Relaxed crystal structures

La2ZnO4 (I4/mmm), relaxed in r2SCAN:
{"group": "I4/mmm", "cell": {"a": 3.906, "c": 12.684}, "sites": [["La", "4e", 0, 0, 0.3629], ["Zn", "2a", 0, 0, 0], ["O", "4c", 0, 0.5, 0], ["O", "4e", 0, 0, 0.1816]]}

Ac2ZnO4 (I4/mmm), relaxed in r2SCAN:
{"group": "I4/mmm", "cell": {"a": 3.956, "c": 13.318}, "sites": [["Ac", "4e", 0, 0, 0.3634], ["Zn", "2a", 0, 0, 0], ["O", "4c", 0, 0.5, 0], ["O", "4e", 0, 0, 0.1777]]}

Ac2CdO4 (P21/c), relaxed in r2SCAN:
{"group": "P2_1/c", "cell": {"a": 7.498, "b": 5.909, "c": 6.454, "beta": 119.18}, "sites": [["Ac", "4e", 0.7188, 0.0029, 0.4192], ["Cd", "2a", 0, 0, 0], ["O", "4e", 0.0707, 0.3061, 0.2348], ["O", "4e", 0.3589, 0.8874, 0.2551]]}

Ac2ZnO4 (P4/nmm), relaxed in r2SCAN:
{"group": "P4/nmm", "origin": 2, "cell": {"a": 4.093, "c": 13.082}, "sites": [["Ac", "2c", 0.25, 0.25, 0.384], ["Ac", "2c", 0.25, 0.25, 0.1034], ["Zn", "2c", 0.75, 0.75, 0.2714], ["O", "4f", 0.75, 0.25, 0.255], ["O", "2c", 0.75, 0.75, 0.4285], ["O", "2a", 0.75, 0.25, 0]]}

Ac2CdO4 (P42/nmc), relaxed in r2SCAN:
{"group": "P4_2/nmc", "origin": 1, "cell": {"a": 4.303, "c": 13.069}, "sites": [["Ac", "4c", 0, 0, 0.3493], ["Cd", "2a", 0, 0, 0], ["O", "4d", 0, 0.5, 0.0265], ["O", "4d", 0, 0.5, 0.2625]]}
